Relaxed surfaces of ZrReGe (P-62m)

Miller indices refer to the conventional cell with roughly a = 7.1 Å, c = 3.5 Å. A slab's termination, or an adsorbate's site, needn't be the most stable one. Unless it was free, the lattice is the bulk crystal's, which may come from another functional.

A (11-21) slab (9 Ge, 9 Re and 9 Zr atoms), relaxed in RPBE with the first 9 atoms held:
27
Lattice="7.9504 0 0 -1.6659 7.7739 0 0 0 21.2465" pbc="T T F"
Re 0.716 0.886 10.033
Ge 2.309 2.857 9.999
Zr 5.14 6.358 10.484
Re 4.726 3.32 10.606
Re 2.256 5.316 10.606
Zr 3.601 0.492 11.005
Zr -0.273 3.624 11.005
Ge 6.285 1.218 11.248
Ge -0.126 6.4 11.248
Ge 0.887 1.098 7.259
Re 5.611 6.941 7.783
Zr 3.495 4.324 8.159
Re 3.211 1.342 8.309
Re 0.64 3.421 8.309
Ge 6.258 4.503 8.366
Ge 3.092 7.063 8.366
Zr 6.275 1.663 8.554
Zr 0.311 6.484 8.554
Re 2.241 2.772 12.531
Ge 3.799 4.7 12.848
Re 6.24 5.25 12.91
Re 3.826 7.202 12.91
Zr 0.432 0.535 12.964
Zr 5.253 2.421 13.378
Zr 1.267 5.643 13.378
Ge 3.185 0.605 13.794
Ge -0.076 3.241 13.794

A (11-21) slab (9 Ge, 9 Re and 9 Zr atoms), relaxed in RPBE with the first 14 atoms held:
27
Lattice="7.9504 0 0 -1.6659 7.7739 0 0 0 21.2465" pbc="T T F"
Ge 0.887 1.098 6.009
Re 5.611 6.941 6.533
Zr 3.495 4.324 6.909
Re 3.211 1.342 7.059
Re 0.64 3.421 7.059
Ge 6.258 4.503 7.116
Ge 3.092 7.063 7.116
Zr 6.275 1.663 7.304
Zr 0.311 6.484 7.304
Ge 2.309 2.857 8.749
Re 0.716 0.886 8.783
Zr 5.14 6.358 9.234
Re 4.726 3.32 9.356
Re 2.256 5.316 9.356
Zr 3.725 0.504 9.647
Zr -0.287 3.748 9.647
Ge 6.38 1.247 9.986
Ge -0.118 6.5 9.986
Re 2.265 2.802 11.275
Ge 3.815 4.719 11.647
Zr 0.46 0.569 11.726
Re 6.247 5.301 11.661
Re 3.874 7.219 11.661
Zr 5.277 2.443 12.091
Zr 1.283 5.672 12.091
Ge 3.222 0.63 12.468
Ge -0.059 3.283 12.468

A (11-21) slab (9 Ge, 9 Re and 9 Zr atoms), relaxed in RPBE with the first 15 atoms held:
27
Lattice="7.9504 0 0 -1.6659 7.7739 0 0 0 21.2465" pbc="T T F"
Ge 3.185 0.605 6.202
Ge -0.076 3.241 6.202
Zr 5.253 2.421 6.618
Zr 1.267 5.643 6.618
Zr 0.432 0.535 7.032
Ge 3.799 4.7 7.148
Re 6.24 5.25 7.087
Re 3.826 7.202 7.087
Re 2.241 2.772 7.466
Ge 6.285 1.218 8.749
Ge -0.126 6.4 8.749
Zr 3.601 0.492 8.991
Zr -0.273 3.624 8.991
Re 4.726 3.32 9.39
Re 2.256 5.316 9.39
Zr 5.069 6.271 9.509
Ge 2.266 2.803 9.874
Re 0.643 0.795 9.999
Zr 6.246 1.638 11.452
Zr 0.293 6.45 11.452
Re 3.166 1.331 11.635
Re 0.638 3.374 11.635
Ge 6.238 4.474 11.65
Ge 3.067 7.037 11.65
Zr 3.442 4.258 11.807
Re 5.581 6.904 12.216
Ge 0.862 1.067 12.742

A (11-21) slab with N added as an adsorbate (9 Ge, 1 N, 9 Re and 9 Zr atoms), relaxed in RPBE with the first 14 atoms held:
28
Lattice="7.9504 0 0 -1.6659 7.7739 0 0 0 21.2465" pbc="T T F"
Ge 0.887 1.098 6.009
Re 5.611 6.941 6.533
Zr 3.495 4.324 6.909
Re 3.211 1.342 7.059
Re 0.64 3.421 7.059
Ge 6.258 4.503 7.116
Ge 3.092 7.063 7.116
Zr 6.275 1.663 7.304
Zr 0.311 6.484 7.304
Ge 2.309 2.857 8.749
Re 0.716 0.886 8.783
Zr 5.14 6.358 9.234
Re 4.726 3.32 9.356
Re 2.256 5.316 9.356
Zr 3.684 0.52 9.626
Zr -0.263 3.711 9.626
Ge 6.364 1.226 9.995
Ge -0.134 6.48 9.995
Re 2.262 2.798 11.251
Ge 3.794 4.693 11.482
Re 6.226 5.343 11.75
Re 3.92 7.208 11.75
Zr 0.491 0.607 11.768
Zr 5.27 2.468 12.096
Zr 1.309 5.67 12.096
Ge 3.233 0.642 12.498
Ge -0.05 3.296 12.498
N 5.533 6.845 12.738

A (11-21) slab with N added as an adsorbate (9 Ge, 1 N, 9 Re and 9 Zr atoms), relaxed in RPBE with the first 15 atoms held:
28
Lattice="7.9504 0 0 -1.6659 7.7739 0 0 0 21.2465" pbc="T T F"
Ge 3.185 0.605 6.202
Ge -0.076 3.241 6.202
Zr 5.253 2.421 6.618
Zr 1.267 5.643 6.618
Zr 0.432 0.535 7.032
Ge 3.799 4.7 7.148
Re 6.24 5.25 7.087
Re 3.826 7.202 7.087
Re 2.241 2.772 7.466
Ge 6.285 1.218 8.749
Ge -0.126 6.4 8.749
Zr 3.601 0.492 8.991
Zr -0.273 3.624 8.991
Re 4.726 3.32 9.39
Re 2.256 5.316 9.39
Zr 5.071 6.275 9.492
Ge 2.273 2.824 9.895
Re 0.644 0.775 10.024
Ge 6.311 4.507 11.544
Zr 0.273 6.434 11.484
Ge 2.99 6.969 11.455
Zr 6.089 1.717 11.569
Re 0.613 3.298 11.636
Re 3.018 1.372 11.803
Zr 3.584 4.219 11.917
Re 5.448 6.829 12.141
N 4.311 2.324 12.728
Ge 0.679 0.979 12.75
